Relaxed point defects in MgMoO4 (C2/m)

Each is one defect in a periodic cell, named by the atoms that it adds and removes. Nearby atoms may have rearranged, and its site needn't be the most stable one. Unless it was free, the lattice is the bulk crystal's, which may come from another functional.

One interstitial H atom (HMg16Mo16O64, charge +1), loosely relaxed in r2SCAN:
97
Lattice="-8.2762 0 -6.6548 2.0125 -9.2765 -6.7479 -2.0125 -9.2765 6.7479" pbc="T T T"
O -6.509 -10.66 -11.378
O -6.362 -7.796 -11.389
Mg -4.902 -9.294 -11.018
Mo -7.246 -11.604 -10.023
O -5.955 -12.525 -9.314
O -6.181 -6.089 -9.193
O -5.571 -9.283 -9.091
H -6.456 -6.099 -8.194
Mo -5.298 -9.275 -7.35
O -4.478 -13.901 -6.953
O 0.644 -9.232 -7.004
O -4.487 -7.793 -6.95
O -4.502 -4.6 -6.952
O -4.356 -10.673 -6.94
Mg -8.221 -16.862 -6.705
Mg -3.081 -12.237 -6.68
Mg -3.128 -6.295 -6.719
O -6.892 -6.075 -6.719
O -1.824 -7.852 -6.559
Mg -8.277 -7.636 -6.608
O -6.948 -15.314 -6.544
O -6.911 -12.432 -6.494
O -6.884 -9.3 -6.41
O -6.943 -3.178 -6.427
O -1.727 -10.687 -6.22
Mo -6.086 -13.893 -6.056
Mo -6.093 -4.631 -6.052
Mo -0.888 -9.191 -6.01
O -3.322 -15.34 -4.665
O -3.314 -12.536 -4.659
O -3.326 -6.065 -4.679
O -8.465 -10.736 -4.597
O -8.398 -7.859 -4.6
O -3.321 -3.213 -4.635
O -5.939 -13.942 -4.304
Mg -1.772 -13.941 -4.305
Mg -6.914 -9.311 -4.256
O -0.554 -8.881 -4.262
O -5.962 -4.759 -4.319
Mg -1.829 -4.635 -4.314
O -0.298 -6.064 -4.171
O -0.179 -12.631 -4.069
O -5.361 -10.643 -4.086
O -5.365 -7.964 -4.053
O -5.362 -17.241 -4.039
O -5.407 -1.364 -4.016
Mo 0.829 -7.145 -3.473
Mo -4.141 -16.229 -3.331
Mo -4.124 -11.608 -3.348
Mo -9.271 -6.964 -3.291
Mo -4.141 -6.964 -3.336
Mo -4.129 -2.3 -3.306
O -2.867 -10.614 -2.668
O -2.887 -17.181 -2.601
O -2.896 -7.938 -2.617
O -8.07 -5.94 -2.574
O -2.908 -1.303 -2.573
O -8.055 -12.637 -2.537
Mg -6.463 -13.897 -2.378
O -2.37 -13.922 -2.365
Mg -1.373 -9.289 -2.371
O -2.338 -4.723 -2.357
O -7.489 -9.335 -2.315
Mg -6.482 -4.643 -2.336
O 0.153 -10.698 -2.076
O -4.992 -15.322 -2.011
O -4.953 -12.484 -2.006
O 0.131 -7.856 -1.996
O -4.973 -6.063 -2.014
O -4.918 -3.237 -1.988
Mo -2.172 -13.93 -0.622
Mo -7.309 -9.29 -0.571
Mo -2.15 -4.655 -0.612
O -1.336 -15.388 -0.182
O -1.299 -12.5 -0.175
O -1.356 -9.281 -0.236
O -6.474 -7.829 -0.151
O -1.316 -3.184 -0.218
O -6.452 -10.718 -0.087
O -1.269 -6.063 -0.109
Mg -5.123 -12.237 0.047
Mg -0.002 -10.948 -0.004
Mg -5.143 -6.301 0.038
Mg -0.007 -1.65 -0.013
O -3.801 -10.725 0.225
O -3.818 -7.832 0.203
O -3.779 -13.916 0.294
O -8.921 -9.287 0.337
O -3.753 -4.641 0.299
Mo -2.967 -9.27 0.667
O -2.773 -9.253 2.41
O -2.261 -6.025 2.641
O -2.238 -12.648 2.673
Mo -1.008 -11.642 3.382
Mg -3.355 -9.257 4.339
O -1.842 -10.717 4.686
O -1.798 -7.882 4.692

One interstitial Na atom (Mg16Mo16NaO64, charge -1, atomic moments summing to 1.8 μB), loosely relaxed in r2SCAN:
97
Lattice="-8.2762 0 -6.6548 2.0125 -9.2765 -6.7479 -2.0125 -9.2765 6.7479" pbc="T T T"
O -6.406 -10.706 -11.414
O -6.439 -7.869 -11.348
Mg -4.918 -9.316 -11.022
Mo -7.256 -11.47 -9.985
O -6.006 -12.559 -9.367
O -6.021 -5.982 -9.322
O -5.601 -9.448 -9.105
Mo -5.323 -9.328 -7.358
O 0.63 -9.305 -6.982
O -4.463 -7.851 -7.025
O -4.446 -4.639 -7.03
O -4.506 -13.915 -6.949
O -4.457 -10.751 -6.865
Mg -3.123 -12.272 -6.688
Mg -8.268 -7.599 -6.663
Mg -3.126 -6.328 -6.737
Mg -8.268 -1.682 -6.663
O -6.96 -15.364 -6.468
O -6.962 -12.47 -6.469
O -1.813 -10.738 -6.504
O -1.81 -7.856 -6.457
O -6.897 -9.289 -6.403
O -6.941 -6.075 -6.41
O -6.945 -3.212 -6.413
Mo -6.108 -13.916 -6.037
Mo -0.949 -9.309 -6.043
Mo -6.004 -4.642 -6.029
Na -8.728 -4.638 -4.857
O -8.422 -7.854 -4.664
O -3.338 -6.051 -4.722
O -3.34 -3.233 -4.719
O -3.297 -15.345 -4.64
O -3.298 -12.487 -4.641
O -8.454 -10.689 -4.599
Mg -1.793 -4.644 -4.36
O -5.894 -13.915 -4.292
Mg -1.728 -13.912 -4.292
O -0.712 -9.34 -4.296
Mg -6.929 -9.241 -4.275
O -5.895 -4.642 -4.255
O -0.177 -12.541 -4.097
O -0.244 -5.989 -4.101
O -5.412 -17.218 -4.039
O -5.409 -10.611 -4.039
O -5.356 -7.925 -4.04
O -5.351 -1.349 -4.037
Mo 1.003 -6.959 -3.375
Mo -4.141 -16.258 -3.336
Mo -4.141 -11.575 -3.335
Mo -4.126 -6.914 -3.337
Mo -4.124 -2.364 -3.338
Mo -9.274 -7.085 -3.241
O -2.93 -17.267 -2.607
O -8.035 -12.578 -2.574
O -2.928 -10.568 -2.604
O -2.856 -7.88 -2.638
O -8.02 -6.003 -2.621
O -2.851 -1.402 -2.639
O -2.413 -4.646 -2.465
Mg -6.481 -13.917 -2.364
O -2.324 -13.914 -2.362
Mg -1.355 -9.262 -2.368
O -7.605 -9.118 -2.354
Mg -6.494 -4.642 -2.328
O -4.935 -15.332 -2.014
O -4.938 -12.498 -2.013
O 0.097 -10.693 -1.966
O 0.184 -7.848 -2.032
O -4.954 -6.054 -1.977
O -4.952 -3.226 -1.979
Mo -2.231 -4.64 -0.7
Mo -2.158 -13.915 -0.614
Mo -7.334 -9.23 -0.608
O -6.47 -10.702 -0.268
O -1.384 -9.249 -0.233
O -1.334 -6.063 -0.177
O -1.338 -3.211 -0.187
O -1.329 -15.362 -0.138
O -1.331 -12.468 -0.136
O -6.471 -7.805 -0.118
Mg -0.014 -16.898 0.027
Mg -5.137 -12.23 0.012
Mg -0.015 -10.934 0.027
Mg -5.135 -6.284 0.06
O -3.826 -7.819 0.244
O -3.77 -13.917 0.274
O -3.819 -10.704 0.303
O -8.908 -9.27 0.344
O -3.786 -4.64 0.335
Mo -2.961 -9.247 0.708
O -2.719 -9.206 2.455
O -2.258 -12.571 2.65
O -2.191 -6.01 2.651
Mo -1.01 -11.6 3.374
Mg -3.366 -9.293 4.381
O -1.826 -10.707 4.715
O -1.913 -7.863 4.782

One interstitial Na atom (Mg16Mo16NaO64, charge -2, atomic moments summing to 2.7 μB), loosely relaxed in r2SCAN:
97
Lattice="-8.2762 0 -6.6548 2.0125 -9.2765 -6.7479 -2.0125 -9.2765 6.7479" pbc="T T T"
O -6.403 -10.71 -11.422
O -6.433 -7.869 -11.355
Mg -4.919 -9.321 -11.026
Mo -7.253 -11.459 -9.983
O -5.999 -12.553 -9.366
O -6.017 -5.988 -9.325
O -5.607 -9.459 -9.115
Mo -5.322 -9.329 -7.361
O 0.628 -9.305 -6.987
O -4.467 -7.84 -7.033
O -4.445 -4.639 -7.038
O -4.505 -13.915 -6.949
O -4.463 -10.762 -6.865
Mg -3.124 -12.272 -6.686
Mg -8.267 -7.6 -6.663
Mg -3.128 -6.328 -6.738
Mg -8.268 -1.681 -6.664
O -6.957 -15.37 -6.465
O -6.959 -12.464 -6.466
O -1.81 -10.746 -6.499
O -1.805 -7.845 -6.458
O -6.898 -9.288 -6.398
O -6.94 -6.077 -6.404
O -6.944 -3.209 -6.408
Mo -6.109 -13.917 -6.037
Mo -0.95 -9.307 -6.04
Mo -6.001 -4.641 -6.024
Na -8.732 -4.637 -4.852
O -8.418 -7.85 -4.672
O -3.336 -6.049 -4.727
O -3.338 -3.235 -4.724
O -3.295 -15.344 -4.638
O -3.294 -12.489 -4.639
O -8.448 -10.691 -4.605
Mg -1.792 -4.643 -4.362
O -5.893 -13.916 -4.287
Mg -1.718 -13.913 -4.29
O -0.707 -9.334 -4.289
Mg -6.93 -9.237 -4.278
O -5.892 -4.643 -4.247
O -0.179 -12.535 -4.096
O -0.25 -5.993 -4.104
O -5.414 -17.218 -4.038
O -5.412 -10.612 -4.037
O -5.357 -7.921 -4.038
O -5.351 -1.353 -4.036
Mo 1.001 -6.968 -3.377
Mo -4.143 -16.257 -3.337
Mo -4.142 -11.576 -3.336
Mo -4.126 -6.907 -3.336
Mo -4.123 -2.371 -3.336
Mo -9.268 -7.095 -3.238
O -2.934 -17.27 -2.608
O -8.032 -12.574 -2.578
O -2.928 -10.568 -2.605
O -2.851 -7.873 -2.638
O -8.012 -6.006 -2.62
O -2.847 -1.408 -2.638
O -2.418 -4.644 -2.47
Mg -6.486 -13.917 -2.365
O -2.321 -13.914 -2.363
Mg -1.354 -9.26 -2.366
O -7.614 -9.109 -2.364
Mg -6.496 -4.64 -2.324
O -4.934 -15.33 -2.014
O -4.939 -12.5 -2.013
O 0.087 -10.696 -1.963
O 0.178 -7.845 -2.025
O -4.956 -6.052 -1.971
O -4.953 -3.227 -1.973
Mo -2.236 -4.641 -0.7
Mo -2.156 -13.915 -0.613
Mo -7.332 -9.228 -0.612
O -6.475 -10.713 -0.275
O -1.383 -9.249 -0.238
O -1.333 -6.064 -0.179
O -1.337 -3.212 -0.191
O -1.328 -15.365 -0.138
O -1.33 -12.466 -0.136
O -6.477 -7.793 -0.118
Mg -0.012 -16.903 0.026
Mg -5.139 -12.229 0.011
Mg -0.012 -10.929 0.026
Mg -5.137 -6.283 0.062
O -3.825 -7.811 0.249
O -3.769 -13.917 0.273
O -3.814 -10.715 0.302
O -8.91 -9.272 0.347
O -3.787 -4.64 0.341
Mo -2.961 -9.248 0.709
O -2.718 -9.211 2.462
O -2.264 -12.566 2.648
O -2.193 -6.016 2.652
Mo -1.012 -11.591 3.372
Mg -3.367 -9.295 4.382
O -1.832 -10.709 4.72
O -1.924 -7.859 4.785

One interstitial Na atom (Mg32Mo32NaO128, charge +1), loosely relaxed in r2SCAN:
193
Lattice="-4.0249 0 13.4957 8.2762 9.2765 6.6548 -8.2762 9.2765 -6.6548" pbc="T T T"
Mg -6.925 9.283 -4.268
O -5.387 7.929 -4.047
O -5.382 10.607 -4.027
O -7.573 9.151 -2.341
O -4.965 6.058 -2.003
O -4.94 12.507 -2
Mo -2.217 13.914 -0.672
Mo -2.173 4.638 -0.627
Mo -7.335 9.232 -0.595
O -1.322 3.192 -0.187
O -1.323 6.084 -0.187
O -1.374 9.281 -0.249
O -6.469 10.685 -0.221
O -6.475 7.805 -0.125
O -1.33 12.507 -0.147
O -1.318 15.314 -0.144
Mg -5.172 12.237 0.034
Mg -5.131 6.294 0.051
O -3.829 7.847 0.241
O -3.819 10.733 0.233
O -3.773 4.638 0.295
O -8.918 9.256 0.346
O -3.78 13.916 0.283
Mo -2.969 9.287 0.677
Na -0.426 13.921 1.765
O -0.183 1.411 2.048
O -0.184 7.869 2.05
O -0.183 10.698 2.02
O -0.186 17.142 2.023
O -5.33 6.049 2.087
O -5.309 12.491 2.078
Mg -3.8 4.638 2.44
O 2.387 4.637 2.365
O -2.757 9.306 2.425
Mg 1.351 9.274 2.387
Mg -3.814 13.917 2.441
O 2.333 13.875 2.364
Mg -8.939 9.277 2.491
O 2.893 7.944 2.63
O 2.893 10.622 2.607
O -2.189 15.268 2.645
O -2.25 3.299 2.656
O -2.252 5.978 2.656
O -7.397 7.932 2.698
O -7.381 10.613 2.687
O -2.167 12.581 2.666
Mo -1.006 2.32 3.372
Mo -6.155 6.952 3.412
Mo -1.007 6.955 3.371
Mo -0.994 11.511 3.411
Mo -6.144 11.594 3.409
Mo -1.004 16.316 3.4
O 0.249 12.559 4.04
O 0.234 15.245 4.007
O 0.243 3.296 4.082
O 0.243 5.98 4.08
O -4.914 7.93 4.132
O -4.905 10.613 4.129
Mg 1.792 4.638 4.299
O 0.695 9.42 4.312
Mg 1.825 13.906 4.338
O -4.384 4.638 4.379
O -9.525 9.263 4.431
Mg -3.377 9.251 4.365
O -4.361 13.917 4.369
O -1.819 1.412 4.702
O 3.336 6.043 4.655
O -6.979 6.051 4.74
O -1.819 7.863 4.702
O -1.872 10.684 4.735
O -6.967 12.495 4.737
O 3.32 12.49 4.66
O -1.863 17.141 4.736
Mo -4.179 4.638 6.124
Mo 0.938 9.325 6.058
Mo -4.186 13.916 6.119
Mo -9.327 9.265 6.174
O 1.766 4.638 6.441
O 1.804 7.87 6.42
O 6.903 9.27 6.406
O 1.764 13.912 6.438
O -3.381 9.273 6.504
O 1.8 10.749 6.536
O -3.327 3.193 6.561
O -3.327 6.084 6.561
O -8.486 7.811 6.613
O -8.47 10.707 6.612
O -3.338 12.475 6.572
O -3.336 15.355 6.575
Mg 3.101 6.318 6.687
Mg 3.148 12.256 6.709
Mg -2.008 1.66 6.751
Mg -7.127 6.306 6.783
Mg -2.008 7.615 6.751
Mg -2.033 10.939 6.775
Mg -7.16 12.251 6.781
Mg -2.027 16.888 6.778
O -0.682 3.19 6.927
O -0.682 6.086 6.927
O 4.458 7.818 6.889
O 4.45 10.704 6.898
O -0.695 12.47 6.902
O -0.693 15.355 6.896
O -5.78 4.638 7.045
O -5.834 7.84 6.981
O -0.643 9.298 7
O -5.83 10.728 6.975
O -5.791 13.915 7.029
O -10.933 9.268 7.09
Mo 5.308 9.262 7.333
Mo 0.166 4.638 7.365
Mo -4.981 9.284 7.421
Mo 0.157 13.912 7.351
O 2.963 6.062 8.731
O 2.948 12.502 8.742
O -2.19 1.409 8.794
O -7.363 6.044 8.829
O -2.191 7.865 8.794
O -2.191 10.701 8.805
O -7.337 12.491 8.83
O -2.185 17.122 8.809
O 0.372 4.639 9.108
O 5.522 9.242 9.082
Mg -0.664 9.276 9.146
Mg -5.807 13.916 9.147
O 0.345 13.916 9.095
Mg -5.806 4.637 9.185
O -4.781 9.289 9.166
O 0.895 7.943 9.342
O -4.261 3.294 9.409
O -4.264 5.984 9.408
O 0.878 10.621 9.354
O -4.257 12.582 9.404
O -4.255 15.247 9.407
Mo -3.016 2.313 10.122
Mo -3.018 6.962 10.122
Mo 2.132 6.96 10.063
Mo -3.021 11.603 10.128
Mo 2.123 11.598 10.068
Mo -3.018 16.224 10.132
Mo -8.161 6.96 10.165
Mo -8.158 11.596 10.163
O -1.772 3.294 10.833
O -1.775 5.979 10.833
O 3.372 7.938 10.783
O 3.364 10.618 10.787
O -6.92 7.944 10.875
O -6.912 10.625 10.885
O -1.782 12.582 10.853
O -1.784 15.242 10.862
Mg -0.226 4.638 11.047
Mg 4.901 9.298 11.021
Mg -0.217 13.912 11.032
O -6.405 4.64 11.123
Mg -5.367 9.274 11.099
O -1.25 9.288 11.086
O -6.39 13.917 11.085
O 1.307 6.059 11.391
O 1.3 12.5 11.395
O -3.837 1.408 11.452
O -3.839 7.866 11.452
O -3.856 10.708 11.456
O -3.854 17.119 11.461
Mo -1.051 9.289 12.829
O -0.245 4.638 13.189
O 4.899 9.274 13.16
O -0.211 13.909 13.174
O -0.195 7.847 13.267
O -0.209 10.743 13.267
Mg 1.115 6.302 13.436
Mg 1.156 12.242 13.438
Mg -4.021 1.664 13.494
Mg -4.02 7.612 13.495
Mg -4.027 10.911 13.474
Mg -4.022 16.916 13.478
O 2.449 7.82 13.63
O 2.445 10.708 13.635
O -2.698 3.192 13.681
O -2.699 6.083 13.682
O -2.657 9.285 13.745
O -2.735 12.505 13.705
O -2.727 15.322 13.75
Mo -1.843 4.637 14.116
Mo 3.298 9.264 14.077
Mo -1.783 13.904 14.105
O 0.937 6.061 15.483
O 0.925 12.504 15.484
O 3.499 9.259 15.821
Mo 0.117 6.956 16.818
Mo 0.117 11.594 16.819
O 1.365 7.925 17.54
O 1.355 10.606 17.529
Mg 2.909 9.277 17.755

One interstitial S atom (Mg16Mo16O64S, charge -2), loosely relaxed in r2SCAN:
97
Lattice="-8.2762 0 -6.6548 2.0125 -9.2765 -6.7479 -2.0125 -9.2765 6.7479" pbc="T T T"
O -6.487 -10.732 -11.37
O -6.434 -7.874 -11.414
Mg -4.941 -9.315 -11.026
O -6.043 -5.995 -9.368
O -6.001 -12.569 -9.183
O -5.423 -9.135 -9.069
Mo -5.299 -9.287 -7.327
O 0.642 -9.201 -7.055
O -4.469 -13.916 -6.916
O -4.494 -10.777 -6.945
O -4.592 -4.639 -6.895
O -4.402 -7.92 -6.756
Mg -8.241 -16.875 -6.733
Mg -3.078 -12.248 -6.687
Mg -8.242 -10.957 -6.733
Mg -3.23 -6.252 -6.655
O -1.792 -7.728 -6.582
O -6.85 -6.188 -6.606
O -6.849 -3.088 -6.605
O -1.875 -10.602 -6.521
O -6.94 -15.352 -6.421
O -6.941 -12.482 -6.425
O -6.911 -9.278 -6.421
Mo -0.96 -9.181 -6.132
Mo -6.068 -13.916 -5.995
Mo -6.302 -4.639 -5.967
S -8.705 -4.642 -4.983
O -3.397 -15.325 -4.669
O -3.394 -12.509 -4.669
O -8.448 -10.682 -4.665
O -8.493 -7.824 -4.619
O -3.273 -6.064 -4.595
O -3.273 -3.216 -4.594
O -0.776 -9.137 -4.388
Mg -1.867 -13.918 -4.263
Mg -6.952 -9.242 -4.277
O -5.82 -4.637 -4.261
O -5.909 -13.913 -4.243
Mg -1.779 -4.641 -4.201
O -5.369 -17.256 -4.052
O -5.369 -10.58 -4.055
O -0.232 -5.994 -4.118
O -5.416 -7.897 -4.009
O -5.42 -1.385 -4.011
O -0.559 -12.457 -3.907
Mo 1.012 -11.775 -3.457
Mo 1.006 -6.998 -3.418
Mo -4.182 -16.222 -3.317
Mo -4.182 -11.611 -3.318
Mo -4.132 -6.966 -3.292
Mo -4.134 -2.312 -3.293
O -2.898 -17.165 -2.624
O -8.058 -12.561 -2.618
O -2.899 -10.665 -2.626
O -2.93 -8.021 -2.618
O -2.933 -1.256 -2.621
Mg -1.301 -9.352 -2.442
O -8.014 -5.984 -2.432
Mg -6.559 -13.916 -2.275
O -2.574 -13.917 -2.339
O -7.435 -9.425 -2.321
Mg -6.481 -4.639 -2.323
O -2.276 -4.646 -2.238
O 0.302 -10.728 -2.117
O 0.207 -7.92 -2.097
O -5.052 -15.366 -1.981
O -5.05 -12.466 -1.98
O -4.924 -6.053 -1.957
O -4.923 -3.225 -1.956
Mo -2.227 -13.917 -0.62
Mo -7.311 -9.271 -0.579
Mo -2.048 -4.643 -0.466
O -1.443 -6.319 -0.373
O -1.44 -2.968 -0.378
O -1.321 -15.354 -0.251
O -1.322 -12.479 -0.252
O -1.37 -9.355 -0.307
O -6.509 -7.779 -0.198
O -6.412 -10.636 -0.006
Mg -0.003 -7.622 -0.044
Mg -0.006 -1.659 -0.046
Mg -5.24 -12.304 0.094
Mg -5.093 -6.309 0.06
O -3.802 -10.832 0.168
O -3.892 -7.957 0.221
O -3.796 -13.917 0.337
O -8.924 -9.281 0.326
O -3.711 -4.642 0.361
Mo -2.973 -9.376 0.615
O -2.789 -9.415 2.358
O -2.246 -12.562 2.631
O -2.57 -6.1 2.839
Mo -1.008 -11.558 3.33
Mo -0.999 -6.779 3.291
Mg -3.314 -9.201 4.304
O -1.809 -10.634 4.649
O -1.709 -7.826 4.631

One interstitial S atom (Mg16Mo16O64S), loosely relaxed in r2SCAN:
97
Lattice="-8.2762 0 -6.6548 2.0125 -9.2765 -6.7479 -2.0125 -9.2765 6.7479" pbc="T T T"
O -6.495 -10.711 -11.402
O -6.447 -7.882 -11.374
Mg -4.934 -9.288 -11.025
O -6.026 -5.969 -9.379
O -6.011 -12.522 -9.343
O -5.532 -9.293 -9.084
Mo -5.3 -9.333 -7.341
O -4.483 -13.905 -6.956
O 0.626 -9.208 -7.021
O -4.516 -10.823 -6.949
O -4.362 -7.955 -6.875
O -4.556 -4.614 -6.919
Mg -8.258 -16.875 -6.66
Mg -3.12 -12.23 -6.695
Mg -8.157 -7.739 -6.676
Mg -3.197 -6.275 -6.678
O -6.987 -3.19 -6.672
O -6.713 -6.291 -6.647
O -6.98 -12.509 -6.526
O -1.907 -10.587 -6.541
O -1.771 -7.717 -6.477
O -6.912 -15.38 -6.385
O -6.885 -9.328 -6.389
Mo -0.967 -9.2 -6.087
Mo -6.234 -4.68 -6.094
Mo -6.081 -13.903 -6.021
O -3.384 -15.314 -4.67
O -3.291 -12.5 -4.666
O -8.466 -10.696 -4.633
O -8.474 -7.854 -4.571
O -3.33 -6.051 -4.605
O -3.283 -3.24 -4.582
O -5.888 -13.809 -4.277
O -0.762 -9.258 -4.34
Mg -1.773 -4.664 -4.253
O -5.993 -4.628 -4.349
Mg -1.844 -13.926 -4.234
Mg -6.931 -9.307 -4.243
O -5.347 -10.629 -4.066
O -0.226 -5.993 -4.141
O -5.464 -1.398 -4.055
O -5.366 -17.26 -4.017
O -0.258 -12.593 -4.021
O -5.405 -7.949 -4.027
Mo 0.989 -11.564 -3.369
Mo 1.005 -6.968 -3.402
Mo -4.162 -16.222 -3.314
Mo -4.139 -11.625 -3.319
Mo -4.161 -6.977 -3.306
Mo -4.165 -2.294 -3.329
O -2.883 -17.145 -2.591
O -8.057 -12.563 -2.584
O -2.901 -10.634 -2.614
O -2.927 -7.96 -2.579
O -2.965 -1.246 -2.646
O -8.158 -5.89 -2.517
Mg -1.363 -9.276 -2.401
Mg -6.508 -4.627 -2.362
Mg -6.514 -13.883 -2.328
O -2.488 -13.833 -2.333
O -7.463 -9.432 -2.305
O -2.157 -4.801 -2.204
O 0.174 -7.86 -2.069
O -5.013 -15.328 -1.997
O -4.999 -12.467 -1.969
O 0.173 -10.671 -2.036
O -4.984 -6.039 -2.005
O -4.907 -3.244 -1.99
Mo -2.211 -13.899 -0.6
Mo -7.314 -9.309 -0.564
Mo -2.099 -4.463 -0.487
O -1.611 -2.807 -0.416
O -1.361 -9.279 -0.253
O -1.293 -15.331 -0.248
O -1.362 -12.455 -0.158
O -6.472 -7.837 -0.187
Mg -0.012 -10.961 0
O -6.457 -10.708 -0.016
Mg -5.164 -6.312 0.037
O -1.094 -6.108 -0.023
Mg 0.002 -1.603 -0.05
Mg -5.174 -12.269 0.09
O -3.836 -10.702 0.216
O -3.805 -7.803 0.23
O -3.798 -13.921 0.335
O -8.923 -9.283 0.346
O -3.713 -4.616 0.308
Mo -2.97 -9.268 0.66
S -0.533 -5.065 1.222
O -2.788 -9.289 2.402
O -2.265 -12.576 2.674
O -2.562 -6.153 2.848
Mo -1.018 -11.579 3.362
Mo -1.07 -6.917 3.376
Mg -3.37 -9.244 4.344
O -1.846 -10.655 4.667
O -1.715 -7.911 4.721

One interstitial S atom (Mg16Mo16O64S, charge +2), loosely relaxed in r2SCAN:
97
Lattice="-8.2762 0 -6.6548 2.0125 -9.2765 -6.7479 -2.0125 -9.2765 6.7479" pbc="T T T"
O -6.395 -10.727 -11.436
O -6.418 -7.881 -11.324
Mg -4.871 -9.269 -11.054
Mo -6.939 -11.338 -9.847
O -6.046 -5.97 -9.318
O -5.849 -12.499 -9.22
O -5.68 -9.74 -9.157
Mo -5.352 -9.372 -7.388
O -4.513 -7.882 -7.201
O 0.645 -9.265 -6.998
O -4.514 -4.631 -6.962
O -4.482 -13.914 -6.936
O -4.431 -10.695 -6.802
Mg -3.103 -12.26 -6.691
Mg -3.151 -6.321 -6.719
O -6.947 -15.366 -6.484
O -6.954 -12.47 -6.494
O -1.768 -10.765 -6.506
O -1.88 -7.89 -6.466
O -6.971 -3.206 -6.454
O -6.889 -9.328 -6.421
O -6.936 -6.1 -6.446
Mo -0.952 -9.302 -6.065
Mo -6.098 -13.914 -6.037
Mo -6.094 -4.642 -6.02
O -8.404 -7.826 -4.687
O -3.333 -6.061 -4.695
O -3.325 -3.224 -4.688
O -3.33 -15.378 -4.649
O -3.318 -12.468 -4.646
O -8.436 -10.679 -4.576
O -5.912 -13.908 -4.295
Mg -1.975 -13.934 -4.307
Mg -6.881 -9.29 -4.303
O -0.706 -9.335 -4.323
O -5.855 -4.633 -4.276
Mg -1.816 -4.647 -4.319
O -5.345 -7.956 -4.103
O -0.279 -6 -4.069
O -5.358 -1.339 -4.116
O -5.42 -17.233 -3.951
O 0.085 -12.692 -3.958
O -5.421 -10.617 -3.966
Mo -4.126 -6.963 -3.355
Mo 0.997 -6.953 -3.38
Mo -4.128 -2.314 -3.361
Mo -4.153 -16.248 -3.288
Mo -4.149 -11.59 -3.295
Mo -8.96 -7.209 -3.107
O -2.874 -7.939 -2.661
O -2.881 -1.327 -2.675
O -2.915 -17.211 -2.55
O -8.06 -12.584 -2.566
O -2.918 -10.614 -2.564
O -7.878 -6.044 -2.477
Mg -6.505 -13.913 -2.35
O -2.342 -13.924 -2.371
Mg -1.37 -9.279 -2.401
O -7.697 -8.804 -2.412
O -2.498 -4.677 -2.383
Mg -6.341 -4.637 -2.322
O 0.272 -7.947 -2.059
O -4.954 -15.306 -1.99
O -4.944 -12.525 -1.988
O 0.111 -10.763 -2.033
O -4.966 -6.114 -1.991
O -4.946 -3.17 -1.989
Mo -2.182 -4.645 -0.66
Mo -2.197 -13.918 -0.611
Mo -7.369 -9.185 -0.645
O -6.53 -10.676 -0.467
O -1.296 -6.123 -0.368
O -1.327 -3.143 -0.41
O -1.369 -9.29 -0.249
O -1.358 -15.355 -0.128
O -1.365 -12.475 -0.134
Mg 0.017 -7.616 -0.067
Mg 0.005 -1.67 -0.07
Mg -5.16 -12.233 0.029
O -6.446 -7.868 -0.049
Mg -0.057 -16.854 0.053
Mg -0.06 -10.98 0.052
Mg -5.125 -6.298 0.051
O -3.78 -7.786 0.228
O -3.797 -13.92 0.285
O -3.897 -10.66 0.297
O -8.903 -9.234 0.325
O -3.767 -4.649 0.331
Mo -2.966 -9.245 0.684
S -1.191 -4.633 2.002
O -2.718 -9.192 2.425
O -2.298 -12.561 2.689
O -1.945 -5.855 2.768
Mo -1.019 -11.606 3.37
Mg -3.382 -9.273 4.348
O -1.74 -10.604 4.686
O -1.904 -7.784 4.714
